Relaxed structures: F-43m BeTe(100) on I4/mmm Sr2TiO4(001)

2 cells of BeTe(100) on 2 of Sr2TiO4(001), with [001] along [1-10]; the film is strained by −2.8% and −2.8% in the plane and +2.4% along its normal. The learned potential PET-MAD placed the film on the substrate, for up to three pairs of terminations. DFT then relaxed up to 6 Å on each side of the interface, with the rest of the substrate held and the rest of the film rigid, and the same atoms of each slab alone.

The interface (14 Be, 24 O, 12 Sr, 14 Te and 6 Ti atoms), relaxed in r2SCAN+rVV10:
70
Lattice="3.8813 3.8813 0 -3.8813 3.8813 0 0 0 50.4" pbc="T T F"
O -0.007 3.88 6.795
O 3.875 3.88 6.795
Sr -1.936 1.946 6.961
Sr 1.946 1.946 6.961
Ti 0.002 0.004 8.735
O -0.003 1.942 8.747
O -1.944 3.883 8.749
Ti 0.002 3.885 8.735
O 1.937 3.882 8.749
O -0.003 5.823 8.747
Sr -1.939 1.944 10.594
Sr 1.942 1.944 10.594
O -0.005 3.882 10.748
O 3.876 3.882 10.748
O -1.941 1.941 13.061
O 1.941 1.941 13.061
Sr 0 0 13.22
Sr 0 3.881 13.22
Ti -1.941 1.941 15.051
O 0 1.941 15.051
Ti 1.941 1.941 15.051
O -1.941 3.881 15.051
O 1.941 3.881 15.051
O 0 5.822 15.051
Sr 0 0 16.882
Sr 0 3.881 16.882
O -1.941 1.941 17.04
O 1.941 1.941 17.04
O -3.875 3.883 19.331
O 0.002 3.881 19.353
Sr -1.939 1.941 19.516
Sr -1.94 5.819 19.516
Ti 0.002 3.88 21.245
O -0.009 5.796 21.35
O 0.017 1.966 21.351
Ti -3.88 3.88 21.397
O -1.908 3.868 21.373
O 1.916 3.894 21.37
Sr -1.938 1.941 23.249
O -3.877 3.882 23.205
Sr -1.939 5.819 23.248
O 0.005 3.881 23.487
Be 0.008 3.881 24.984
Te 0.013 1.839 26.178
Te 0.012 5.923 26.178
Be -1.928 1.939 27.644
Be -1.928 5.821 27.644
Te -1.927 3.879 29.075
Te 1.954 3.88 29.076
Be -3.868 3.879 30.51
Be 0.013 3.879 30.51
Te 0.013 1.938 31.948
Te 0.013 5.82 31.948
Be -1.927 1.938 33.393
Be -1.927 5.82 33.393
Te -1.927 3.879 34.837
Te 1.954 3.879 34.837
Be -3.868 3.879 36.282
Be 0.013 3.879 36.282
Te 0.013 1.938 37.726
Te 0.013 5.82 37.726
Be -1.927 1.938 39.17
Be -1.927 5.82 39.17
Te -1.926 3.851 40.641
Te 1.953 3.892 40.585
Be 0.077 3.927 42.141
Be 3.831 3.929 42.14
Be -1.929 2.34 42.799
Te 0.156 1.986 43.601
Te -0.136 5.868 43.596

The strained slab of F-43m BeTe(100) alone (14 Be and 14 Te atoms), relaxed in r2SCAN+rVV10:
28
Lattice="3.8813 3.8813 0 -3.8813 3.8813 0 0 0 30.72" pbc="T T F"
Te 0.073 1.778 6.604
Te 0.073 5.974 6.603
Be 0.447 3.876 7.284
Be -1.871 1.994 8.08
Be -1.871 5.758 8.08
Te -1.903 3.876 9.611
Te 1.945 3.876 9.573
Be -3.84 3.876 11.025
Be 0.019 3.876 11.034
Te 0.013 1.935 12.465
Te 0.013 5.816 12.465
Be -1.928 1.935 13.91
Be -1.928 5.816 13.91
Te -1.928 3.876 15.354
Te 1.953 3.876 15.354
Be -3.869 3.876 16.798
Be 0.013 3.876 16.798
Te 0.013 1.935 18.243
Te 0.013 5.816 18.243
Be -1.928 1.935 19.687
Be -1.928 5.816 19.687
Te 1.952 3.889 21.102
Te -1.927 3.847 21.158
Be 0.076 3.924 22.658
Be 3.83 3.926 22.657
Be -1.93 2.336 23.316
Te 0.156 1.982 24.118
Te -0.137 5.864 24.113

The interface (14 Be, 24 O, 12 Sr, 14 Te and 6 Ti atoms), relaxed in r2SCAN+rVV10:
70
Lattice="3.8813 3.8813 0 -3.8813 3.8813 0 0 0 53.76" pbc="T T F"
O -0.007 3.88 6.927
O 3.875 3.88 6.927
Sr -1.936 1.946 7.094
Sr 1.946 1.946 7.094
Ti 0.002 0.004 8.867
O -0.003 1.942 8.879
O -1.944 3.883 8.881
Ti 0.002 3.885 8.867
O 1.937 3.882 8.881
O -0.003 5.823 8.879
Sr -1.939 1.944 10.726
Sr 1.942 1.944 10.726
O -0.005 3.882 10.88
O 3.876 3.882 10.88
O -1.941 1.941 13.193
O 1.941 1.941 13.193
Sr 0 0 13.352
Sr 0 3.881 13.352
Ti -1.941 1.941 15.183
O 0 1.941 15.183
Ti 1.941 1.941 15.183
O -1.941 3.881 15.183
O 1.941 3.881 15.183
O 0 5.822 15.183
Sr 0 0 17.014
Sr 0 3.881 17.014
O -1.941 1.941 17.173
O 1.941 1.941 17.173
O -3.859 3.881 19.479
O -0.021 3.88 19.478
Sr -1.936 1.945 19.631
Sr -1.936 5.816 19.631
O 1.945 3.887 21.448
O 0.011 1.939 21.476
Ti -3.872 3.88 21.48
O -1.939 3.873 21.51
Ti 0.004 3.88 21.49
O -0.003 5.822 21.475
Sr 1.951 1.972 23.276
Sr 1.951 5.787 23.276
O 0.048 3.882 23.425
O 3.825 3.88 23.43
Te -2.257 3.879 26.233
Be -3.666 3.879 28.023
Be -0.815 3.879 28.018
Te -0.287 1.94 29.323
Te -0.288 5.817 29.324
Be 1.654 1.966 30.781
Be 1.654 5.791 30.781
Te -2.229 3.879 32.2
Te 1.653 3.879 32.228
Be -0.287 3.879 33.651
Be 3.594 3.879 33.651
Te -0.287 1.938 35.095
Te -0.287 5.819 35.095
Be 1.653 1.938 36.54
Be 1.653 5.819 36.54
Te -2.228 3.879 37.984
Te 1.653 3.879 37.984
Be -0.287 3.879 39.429
Be 3.594 3.879 39.429
Te -0.287 1.938 40.873
Te -0.287 5.819 40.873
Be 1.623 1.939 42.311
Be 1.682 5.819 42.312
Te -2.229 3.879 43.766
Te 1.653 3.878 43.77
Be -0.292 4.402 45.064
Be -0.288 7.231 45.065
Te -0.296 5.815 46.843

The strained slab of F-43m BeTe(100) alone (14 Be and 14 Te atoms), relaxed in r2SCAN+rVV10:
28
Lattice="3.8813 3.8813 0 -3.8813 3.8813 0 0 0 33.6" pbc="T T F"
Te -2.228 3.879 6.493
Be -3.657 3.881 8.261
Be -0.8 3.881 8.262
Te -0.287 1.94 9.579
Te -0.287 5.821 9.579
Be 1.653 1.965 11.039
Be 1.653 5.793 11.039
Te -2.228 3.879 12.457
Te 1.653 3.879 12.482
Be -0.288 3.878 13.905
Be 3.594 3.879 13.905
Te -0.288 1.938 15.349
Te -0.288 5.819 15.349
Be 1.653 1.938 16.794
Be 1.653 5.819 16.794
Te -2.229 3.878 18.238
Te 1.653 3.878 18.238
Be -0.288 3.878 19.683
Be 3.594 3.879 19.683
Te -0.288 1.938 21.127
Te -0.288 5.819 21.127
Be 1.623 1.939 22.565
Be 1.681 5.819 22.566
Te -2.229 3.879 24.02
Te 1.652 3.878 24.024
Be -0.292 4.401 25.318
Be -0.288 7.231 25.319
Te -0.297 5.815 27.097
